Relaxed surfaces of GaTlF6 (R-3)

Miller indices refer to the conventional cell with roughly a = 5.0 Å, c = 14.1 Å. A slab's termination, or an adsorbate's site, needn't be the most stable one. Unless it was free, the lattice is the bulk crystal's, which may come from another functional.

A (11-26) slab (42 F, 7 Ga and 7 Tl atoms), relaxed in r2SCAN+rVV10:
56
Lattice="7.4618 0 0 -3.362 7.9973 0 0 0 25.5177" pbc="T T F"
F 0.71 1.132 7
F 3.049 3.138 7.026
F -1.283 3.377 7.057
F 4.68 5.477 7.329
Tl 0.861 2.944 7.764
Ga 4.572 3.661 7.863
F 1.112 4.978 8.023
F -0.192 7.42 8.038
F 4.823 2.09 8.863
F 2.495 7.112 8.894
Tl 4.573 6.57 9.228
Ga 0.705 6.499 9.263
F 3.885 4.401 9.405
F 1.005 0.59 9.685
F -0.986 5.645 9.693
F -0.017 2.971 9.766
F 2.391 2.528 10.632
F 1.435 5.405 10.622
F 0.476 7.847 10.618
Tl 4.436 1.884 11.012
Ga 0.681 1.832 11.105
F 6.446 1.082 11.337
F 4.22 6.297 11.38
F 5.308 3.783 11.553
F 1.489 0.706 12.361
F 0.437 3.134 12.421
F -0.903 5.942 12.619
Tl 1.107 5.171 12.759
Ga 4.838 5.171 12.759
F 3.116 4.399 12.899
F 1.777 7.208 13.097
F 4.086 1.638 13.157
F 4.368 6.558 13.965
F 5.456 4.044 14.138
F 6.591 1.262 14.181
Ga 4.895 0.511 14.413
Tl 1.139 0.46 14.506
F 1.738 2.495 14.9
F 0.779 4.936 14.896
F -0.178 7.813 14.886
F 4.571 1.754 15.833
F 3.2 4.697 15.825
F 2.23 7.37 15.751
F -1.671 5.94 16.113
Ga 1.508 3.843 16.255
Tl 5.103 3.772 16.289
F -0.282 3.23 16.624
F 0.752 0.253 16.655
F 2.405 2.921 17.48
F 1.102 5.363 17.495
Ga -2.358 6.68 17.655
Tl 1.352 7.397 17.754
F 4.995 4.865 18.189
F 4.865 1.211 18.517
F 3.496 6.964 18.461
F -0.835 7.204 18.492

A (11-20) slab (30 F, 5 Ga and 5 Tl atoms), relaxed in r2SCAN+rVV10:
40
Lattice="5.531 0 0 0.9954 7.3952 0 0 0 26.3539" pbc="T T F"
F 5.255 6.744 6.836
F 2.848 4.992 7.134
F 3.007 2.138 7.444
Tl 3.783 7.207 8.063
Ga 3.403 3.729 8.282
F 5.117 3.126 8.704
F 1.089 0.571 8.975
F 4 5.28 9.298
F 4.022 0.625 9.745
F 2.338 3.248 9.708
F 1.045 5.791 9.774
Ga 0.053 0.109 10.582
Tl 5.977 3.892 10.584
F 0.301 1.823 11.287
F 2.672 6.965 11.382
F 4.226 4.349 11.715
F 5.614 6.869 12.084
F 3.084 1.991 12.38
F 1.648 4.268 12.369
Tl 2.766 0 13.177
Ga 3.263 3.698 13.177
F 4.879 3.127 13.985
F 3.442 5.404 13.974
F 0.913 0.527 14.27
F 2.301 3.046 14.639
F 3.855 0.43 14.972
F 6.226 5.572 15.067
Tl 0.55 3.503 15.77
Ga 6.474 7.286 15.772
F 5.481 1.605 16.58
F 4.189 4.147 16.646
F 2.505 6.77 16.608
F 2.527 2.115 17.056
F 5.437 6.824 17.378
F 1.409 4.27 17.65
Ga 3.123 3.666 18.071
Tl 2.743 0.188 18.291
F 3.52 5.257 18.91
F 3.678 2.403 19.22
F 1.271 0.651 19.518

A (11-26) slab (60 F, 10 Ga and 10 Tl atoms), relaxed in r2SCAN+rVV10 with the first 32 atoms held:
80
Lattice="7.4618 0 0 -3.362 7.9973 0 0 0 30.6674" pbc="T T F"
F 1.453 0.72 12.35
F 0.388 3.159 12.385
F -0.912 5.923 12.504
Tl 1.107 5.171 12.759
Ga 4.838 5.171 12.759
F 3.125 4.419 13.013
F 1.825 7.183 13.133
F 4.122 1.623 13.168
F 5.553 4.012 14.066
F 4.488 6.451 14.101
F 6.55 1.217 14.221
Tl 1.107 0.465 14.475
Ga 4.838 0.465 14.475
F -0.237 7.711 14.73
F 1.825 2.477 14.85
F 0.76 4.915 14.885
F 4.488 1.745 15.818
F 2.191 7.304 15.783
F 3.188 4.509 15.937
Ga 1.476 3.757 16.192
Tl 5.207 3.757 16.192
F -0.237 3.005 16.446
F 0.76 0.21 16.601
F -1.537 5.769 16.566
F 2.191 2.599 17.499
F 1.126 5.037 17.534
F -0.174 7.801 17.654
Ga -1.886 7.049 17.908
Tl 1.844 7.049 17.908
F 3.863 6.297 18.163
F 5.925 1.064 18.283
F 4.86 3.502 18.318
F 0.693 1.159 6.964
F 3.029 3.157 7.016
F -1.319 3.386 7.06
F 4.664 5.497 7.347
Tl 0.836 2.97 7.729
Ga 4.54 3.683 7.874
F 1.089 5 8.008
F -0.19 7.447 8.05
F 4.785 2.119 8.883
F 2.467 7.131 8.921
Ga 0.679 6.497 9.269
Tl 4.533 6.573 9.263
F 3.818 4.429 9.401
F 0.998 0.594 9.674
F -0.032 2.977 9.735
F -1.02 5.642 9.673
F 1.413 5.39 10.616
F 0.445 7.821 10.648
F 2.374 2.541 10.654
Tl 4.41 1.854 11.029
Ga 0.657 1.849 11.08
F 6.436 1.08 11.316
F 4.163 6.317 11.43
F 5.23 3.79 11.519
F 1.083 0.433 19.149
F -1.212 5.902 19.237
F -0.123 3.142 19.352
Tl 1.903 2.368 19.638
Ga 5.656 2.373 19.588
F 3.939 1.681 20.013
F 2.507 4.399 20.02
F 1.539 6.83 20.051
F 6.345 1.246 20.932
F 5.316 3.628 20.993
F 3.972 6.578 20.995
F -0.867 7.791 21.266
Tl -1.581 5.646 21.404
Ga 2.272 5.723 21.399
F 0.484 5.088 21.746
F 1.528 2.104 21.784
F 3.141 4.773 22.618
F 1.862 7.22 22.659
Ga 1.773 0.539 22.793
Tl 5.477 1.253 22.939
F -1.712 6.723 23.321
F 0.17 0.837 23.607
F 3.284 1.066 23.651
F 5.62 3.064 23.704
